Relaxed surfaces of Fe3Ni (Fm-3m)

Miller indices refer to the conventional cell with roughly a = 5.7 Å. A slab's termination, or an adsorbate's site, needn't be the most stable one. Unless it was free, the lattice is the bulk crystal's, which may come from another functional.

A (110) slab (18 Fe and 6 Ni atoms, net moment 56.3 μB), relaxed in r2SCAN:
24
Lattice="4.033 0 0 0 5.7035 0 0 0 24.2225" pbc="T T F"
Fe 0 0 7.122
Fe 2.016 1.453 7.061
Fe 2.016 4.251 7.061
Ni 0 2.852 7.191
Ni 2.016 0 9.086
Fe 0 1.417 9.077
Fe 2.016 2.852 9.091
Fe 0 4.287 9.077
Fe 0 0 11.113
Fe 2.016 1.425 11.106
Ni 0 2.852 11.094
Fe 2.016 4.278 11.106
Ni 2.016 0 13.129
Fe 0 1.427 13.117
Fe 2.016 2.852 13.11
Fe 0 4.277 13.117
Fe 0 0 15.131
Fe 2.016 1.435 15.145
Ni 0 2.852 15.137
Fe 2.016 4.269 15.145
Ni 2.016 0 17.032
Fe 2.016 2.852 17.1
Fe 0 1.399 17.161
Fe 0 4.305 17.161

A (111) slab (12 Fe and 4 Ni atoms, net moment 38.2 μB), relaxed in r2SCAN with the first 6 atoms held:
16
Lattice="4.033 0 0 -2.0165 3.4927 0 0 0 26.4885" pbc="T T F"
Fe 2.016 1.164 11.186
Ni 0 0 12.009
Fe 0 2.328 12.833
Fe 2.016 1.164 13.656
Fe 0 0 14.479
Ni 0 2.328 15.302
Fe 0 0 7.218
Fe 0 2.328 8.01
Ni 2.016 1.164 8.647
Fe 0 0 9.538
Fe 0 2.328 10.385
Fe 2.016 1.164 16.105
Fe 0 0 16.954
Fe 0 2.328 17.907
Ni 2.016 1.164 18.487
Fe 0 0 19.277

A (331) slab (48 Fe and 16 Ni atoms, net moment 151.4 μB), relaxed in r2SCAN:
64
Lattice="4.033 0 0 0 17.5794 0 0 0 24.6078" pbc="T T F"
Fe 0 17.558 7.247
Fe 0 7.342 7.505
Fe 2.016 16.052 7.46
Ni 2.016 6.001 7.892
Ni 0 14.787 7.875
Fe 0 4.635 8.039
Fe 2.016 13.405 8.054
Fe 2.016 3.239 8.394
Fe 0 12.02 8.464
Fe 2.016 10.619 8.691
Fe 0 1.884 8.768
Ni 2.016 0.464 8.955
Ni 0 9.249 9.08
Fe 2.016 7.934 9.241
Fe 0 16.658 9.372
Fe 0 6.492 9.682
Fe 2.016 15.241 9.714
Fe 2.016 5.076 10.026
Fe 0 13.861 10.045
Ni 0 3.722 10.339
Ni 2.016 12.483 10.349
Fe 2.016 2.308 10.637
Fe 0 11.105 10.67
Fe 0 0.931 11.008
Fe 2.016 9.721 10.983
Fe 0 8.333 11.326
Fe 2.016 17.127 11.299
Ni 2.016 6.954 11.627
Ni 0 15.73 11.669
Fe 0 5.562 11.982
Fe 2.016 14.339 11.997
Fe 2.016 4.167 12.292
Fe 0 12.95 12.316
Fe 0 2.778 12.611
Fe 2.016 11.555 12.626
Ni 2.016 1.386 12.939
Ni 0 10.163 12.981
Fe 2.016 8.784 13.282
Fe 0 17.57 13.309
Fe 0 7.396 13.625
Fe 2.016 16.186 13.6
Fe 2.016 6.012 13.938
Fe 0 14.808 13.971
Ni 0 4.634 14.259
Ni 2.016 13.395 14.268
Fe 2.016 3.256 14.562
Fe 0 12.04 14.582
Fe 0 1.876 14.893
Fe 2.016 10.624 14.926
Fe 2.016 0.459 15.236
Fe 0 9.183 15.367
Ni 2.016 7.868 15.528
Ni 0 16.653 15.653
Fe 2.016 15.233 15.84
Fe 0 6.498 15.917
Fe 2.016 5.096 16.144
Fe 0 13.878 16.213
Fe 0 3.712 16.554
Fe 2.016 12.481 16.569
Ni 2.016 2.33 16.733
Ni 0 11.116 16.716
Fe 0 1.064 17.148
Fe 2.016 9.774 17.102
Fe 2.016 17.138 17.361

A (311) slab (36 Fe and 12 Ni atoms, net moment 114.6 μB), relaxed in r2SCAN:
48
Lattice="4.033 0 0 0 13.3759 0 0 0 24.4581" pbc="T T F"
Fe 0 0.375 7.176
Fe 0 11.12 7.537
Fe 2.016 4.17 7.573
Ni 2.016 1.802 8.05
Ni 0 8.653 8.108
Fe 0 6.142 8.346
Fe 2.016 12.759 8.309
Fe 0 3.669 8.78
Fe 2.016 10.344 8.761
Fe 2.016 7.868 9.111
Fe 0 1.251 9.293
Ni 2.016 5.479 9.592
Ni 0 12.186 9.673
Fe 2.016 3.05 10.089
Fe 0 9.76 10.094
Fe 2.016 0.59 10.542
Fe 0 7.285 10.482
Fe 0 4.874 10.933
Fe 2.016 11.544 10.94
Ni 0 2.456 11.391
Ni 2.016 9.098 11.352
Fe 0 0.008 11.814
Fe 2.016 6.69 11.783
Fe 2.016 4.269 12.214
Fe 0 10.931 12.244
Fe 2.016 1.816 12.644
Fe 0 8.51 12.675
Ni 0 6.102 13.106
Ni 2.016 12.744 13.067
Fe 0 3.656 13.518
Fe 2.016 10.325 13.525
Fe 0 1.234 13.917
Fe 2.016 7.915 13.976
Fe 2.016 5.44 14.364
Fe 0 12.15 14.369
Ni 2.016 3.014 14.785
Ni 0 9.721 14.866
Fe 2.016 0.573 15.165
Fe 0 7.332 15.347
Fe 0 4.856 15.697
Fe 2.016 11.531 15.678
Fe 0 2.441 16.149
Fe 2.016 9.058 16.112
Ni 2.016 6.547 16.35
Ni 0 0.022 16.408
Fe 2.016 4.08 16.921
Fe 0 11.03 16.885
Fe 2.016 1.449 17.282

A (211) slab (27 Fe and 9 Ni atoms, net moment 85.5 μB), relaxed in r2SCAN:
36
Lattice="4.033 0 0 0 9.8788 0 0 0 23.4538" pbc="T T F"
Fe 0 4.194 7.129
Fe 0 6.679 7.132
Fe 0 9.195 7.16
Ni 0 1.756 7.293
Fe 2.016 0.786 8.142
Fe 2.016 3.294 8.226
Fe 2.016 5.739 8.185
Ni 2.016 8.228 8.198
Fe 0 2.489 9.436
Ni 0 4.944 9.414
Fe 0 7.411 9.372
Fe 0 9.875 9.405
Ni 2.016 1.628 10.559
Fe 2.016 4.121 10.567
Fe 2.016 6.584 10.556
Fe 2.016 9.045 10.554
Fe 0 0.812 11.736
Fe 0 3.293 11.727
Fe 0 5.774 11.718
Ni 0 8.232 11.727
Fe 2.016 0.002 12.898
Fe 2.016 2.465 12.887
Ni 2.016 4.958 12.895
Fe 2.016 7.42 12.9
Ni 0 1.642 14.04
Fe 0 4.096 14.018
Fe 0 6.589 14.048
Fe 0 9.054 14.082
Fe 2.016 3.292 15.228
Fe 2.016 0.847 15.268
Fe 2.016 5.8 15.312
Ni 2.016 8.236 15.255
Ni 0 4.83 16.161
Fe 0 2.392 16.325
Fe 0 7.269 16.294
Fe 0 9.786 16.321
